Relaxed surfaces of ZrFe6Ga6 (Immm)

Miller indices refer to the conventional cell with roughly a = 5.0 Å, b = 8.4 Å, c = 8.6 Å. A slab's termination, or an adsorbate's site, needn't be the most stable one. Unless it was free, the lattice is the bulk crystal's, which may come from another functional.

A (010) slab (18 Fe, 18 Ga and 3 Zr atoms, net moment 41.4 μB), relaxed in r2SCAN with the first 13 atoms held:
39
Lattice="4.984 0 0 0 8.5751 0 0 0 26.2743" pbc="T T F"
Ga 2.492 1.35 11.736
Ga 0 2.742 11.736
Zr 2.492 4.288 11.736
Ga 0 5.833 11.736
Ga 2.492 7.225 11.736
Ga 0 0 13.169
Fe 0 4.288 13.786
Fe 2.492 0 13.922
Fe 1.246 2.144 13.854
Fe 3.738 2.144 13.854
Fe 1.246 6.431 13.854
Fe 3.738 6.431 13.854
Ga 2.492 4.288 14.539
Ga 0 2.946 7.422
Ga 0 5.629 7.422
Ga 2.492 1.487 7.457
Ga 2.492 7.088 7.457
Zr 0 0 7.712
Ga 2.492 4.288 8.952
Fe 2.492 0 9.585
Fe 1.245 2.14 9.602
Fe 3.739 2.14 9.602
Fe 1.245 6.436 9.602
Fe 3.739 6.436 9.602
Fe 0 4.288 9.672
Ga 0 0 10.436
Ga 2.492 1.585 15.946
Ga 0 2.953 15.948
Ga 0 5.622 15.948
Ga 2.492 6.99 15.946
Zr 0 0 16.011
Fe 2.492 0 17.95
Fe 1.216 2.097 18.07
Fe 3.768 2.097 18.07
Fe 0 4.288 18.133
Fe 1.216 6.479 18.07
Fe 3.768 6.479 18.07
Ga 2.492 4.288 18.371
Ga 0 0 18.858

A (101) slab (18 Fe, 18 Ga and 3 Zr atoms, net moment 43.2 μB), relaxed in r2SCAN with the first 13 atoms held:
39
Lattice="6.5219 0 0 -1.0198 6.4417 0 0 0 26.5493" pbc="T T F"
Ga 4.554 1.681 11.809
Ga 0.911 4.792 11.907
Fe 2.309 0.813 12.586
Fe 0.379 2.372 12.586
Fe 5.06 4.034 12.586
Fe 3.219 5.696 12.586
Ga 2.686 3.276 13.264
Ga -0.956 6.387 13.363
Fe 1.357 1.627 14.74
Zr 4.618 1.627 14.74
Ga -0.084 3.758 14.74
Fe 4.108 4.847 14.74
Ga 1.777 5.937 14.74
Ga 6.509 0.011 7.598
Ga 2.749 3.223 7.827
Fe 2.263 0.811 8.31
Fe 0.439 2.377 8.313
Fe 5.055 4.079 8.31
Fe 3.223 5.637 8.313
Ga 4.632 1.614 8.833
Ga 0.871 4.827 8.837
Fe -0.511 3.234 10.401
Fe 2.228 6.441 10.401
Ga 1.828 2.156 10.476
Ga 3.658 4.299 10.476
Zr -1.007 6.431 10.511
Ga 2.599 3.351 15.993
Ga -1.001 6.426 16.232
Fe 2.361 0.924 16.898
Fe 0.419 2.472 16.904
Fe 4.959 3.965 16.898
Fe 3.126 5.641 16.904
Ga 4.747 1.516 17.741
Ga 0.68 4.99 17.689
Zr 2.694 3.27 18.736
Fe 3.228 0.011 18.994
Fe 5.996 3.252 18.994
Ga 0.873 1.072 19.122
Ga 4.579 5.412 19.122

A (001) slab (18 Fe, 18 Ga and 3 Zr atoms, net moment 43.9 μB), relaxed in r2SCAN with the first 13 atoms held:
39
Lattice="4.984 0 0 0 8.4717 0 0 0 26.5126" pbc="T T F"
Ga 2.492 4.236 11.788
Ga 2.492 0 11.983
Fe 1.246 2.118 12.581
Fe 3.738 2.118 12.581
Fe 1.246 6.354 12.581
Fe 3.738 6.354 12.581
Ga 0 4.236 13.179
Ga 0 0 13.375
Ga 2.492 1.433 14.725
Fe 0 2.186 14.725
Zr 2.492 4.236 14.725
Fe 0 6.286 14.725
Ga 2.492 7.039 14.725
Ga 0 0 7.624
Ga 0 4.236 7.841
Fe 1.208 2.095 8.312
Fe 3.776 2.095 8.312
Fe 1.208 6.377 8.312
Fe 3.776 6.377 8.312
Ga 2.492 0 8.795
Ga 2.492 4.236 8.921
Fe 2.492 2.046 10.402
Fe 2.492 6.426 10.402
Zr 0 0 10.541
Ga 0 2.832 10.471
Ga 0 5.64 10.471
Ga 0 0 15.985
Ga 0 4.236 16.281
Fe 1.244 2.124 16.882
Fe 3.74 2.124 16.882
Fe 1.244 6.348 16.882
Fe 3.74 6.348 16.882
Ga 2.492 0 17.362
Ga 2.492 4.236 17.771
Zr 0 0 18.752
Fe 2.492 1.912 18.976
Fe 2.492 6.559 18.976
Ga 0 2.882 19.089
Ga 0 5.59 19.089

A (011) slab (24 Fe, 24 Ga and 4 Zr atoms, net moment 57.7 μB), relaxed in r2SCAN:
52
Lattice="4.984 0 0 0 12.0541 0 0 0 27.0532" pbc="T T F"
Fe 1.184 0.001 7.659
Fe 3.8 0.001 7.659
Ga 0 9.866 8.327
Ga 0 2.078 8.513
Ga 2.492 8.118 8.533
Ga 2.492 3.872 8.55
Fe 2.492 1.437 9.06
Fe 0 7.488 9.062
Ga 0 4.971 9.413
Ga 2.492 10.911 9.448
Zr 2.492 6.049 10.459
Fe 1.225 9.037 10.533
Fe 3.759 9.037 10.533
Zr 0 12.03 10.506
Fe 1.234 3.011 10.558
Fe 3.75 3.011 10.558
Ga 2.492 1.079 11.595
Ga 0 7.113 11.6
Fe 0 4.582 11.985
Fe 2.492 10.603 11.993
Ga 2.492 4.091 12.489
Ga 0 10.082 12.515
Ga 0 2.075 12.585
Ga 2.492 8.107 12.566
Fe 1.248 0.031 13.528
Fe 3.736 0.031 13.528
Fe 1.248 6.069 13.525
Fe 3.736 6.069 13.525
Ga 0 4.025 14.468
Ga 0 8.072 14.538
Ga 2.492 10.047 14.487
Ga 2.492 2.01 14.564
Fe 0 1.518 15.068
Fe 2.492 7.551 15.06
Ga 2.492 5.021 15.458
Ga 0 11.042 15.453
Fe 1.234 3.089 16.495
Fe 3.75 3.089 16.495
Zr 0 6.124 16.547
Fe 1.225 9.117 16.52
Fe 3.759 9.117 16.52
Zr 2.492 0.051 16.594
Ga 0 1.129 17.64
Ga 2.492 7.244 17.605
Fe 2.492 4.663 17.993
Fe 0 10.666 17.992
Ga 2.492 2.228 18.503
Ga 0 4.022 18.54
Ga 2.492 10.036 18.521
Ga 0 8.289 18.726
Fe 1.184 6.099 19.394
Fe 3.8 6.099 19.394

A (010) slab (36 Fe, 36 Ga and 6 Zr atoms, net moment 82.4 μB), relaxed in r2SCAN:
78
Lattice="4.984 0 0 0 17.1503 0 0 0 27.7075" pbc="T T F"
Ga 2.492 1.467 7.487
Ga 0 2.813 7.548
Ga 2.492 15.643 7.509
Ga 0 14.321 7.584
Zr 0 17.143 7.788
Ga 2.492 4.264 8.822
Ga 2.492 12.883 8.833
Ga 0 8.583 9.3
Fe 0 4.269 9.604
Fe 1.279 6.389 9.568
Fe 3.705 6.389 9.568
Fe 2.492 8.585 9.598
Fe 1.28 10.771 9.617
Fe 3.704 10.771 9.617
Fe 2.492 17.142 9.627
Fe 1.252 2.119 9.66
Fe 3.732 2.119 9.66
Fe 0 12.878 9.658
Fe 1.25 15.023 9.697
Fe 3.734 15.023 9.697
Ga 0 0.003 10.513
Ga 0 2.785 11.735
Zr 2.492 4.297 11.668
Ga 0 5.816 11.68
Ga 2.492 7.239 11.716
Ga 0 11.327 11.736
Zr 2.492 12.849 11.651
Ga 2.492 1.351 11.78
Ga 2.492 9.916 11.751
Ga 0 14.369 11.787
Ga 2.492 15.783 11.813
Ga 0 17.134 13.244
Ga 0 8.592 13.257
Fe 0 4.294 13.755
Fe 1.243 6.443 13.789
Fe 3.741 6.443 13.789
Fe 0 12.857 13.814
Fe 1.246 2.144 13.854
Fe 3.738 2.144 13.854
Fe 2.492 8.58 13.893
Fe 1.246 10.719 13.854
Fe 3.738 10.719 13.854
Fe 1.249 14.994 13.918
Fe 3.735 14.994 13.918
Fe 2.492 17.144 13.953
Ga 2.492 4.304 14.464
Ga 2.492 12.846 14.45
Ga 0 2.936 15.927
Ga 0 5.654 15.894
Ga 2.492 7.069 15.92
Ga 2.492 1.503 15.973
Ga 2.492 10.111 15.971
Ga 0 11.521 15.956
Ga 0 14.199 15.991
Ga 2.492 15.622 16.028
Zr 0 17.141 16.04
Zr 0 8.589 16.057
Ga 2.492 4.284 17.195
Fe 1.24 2.169 18.047
Fe 3.744 2.169 18.047
Fe 1.242 6.415 18.01
Fe 3.742 6.415 18.01
Fe 2.492 8.56 18.05
Fe 2.492 0.018 18.103
Fe 0 4.295 18.08
Fe 1.212 10.666 18.09
Fe 3.772 10.666 18.09
Fe 0 12.852 18.109
Fe 1.213 15.049 18.139
Fe 3.771 15.049 18.139
Ga 2.492 12.855 18.408
Ga 0 0.023 18.886
Ga 0 8.555 18.875
Zr 2.492 4.295 19.919
Ga 2.492 7.117 20.123
Ga 2.492 1.475 20.159
Ga 0 2.82 20.22
Ga 0 5.795 20.198
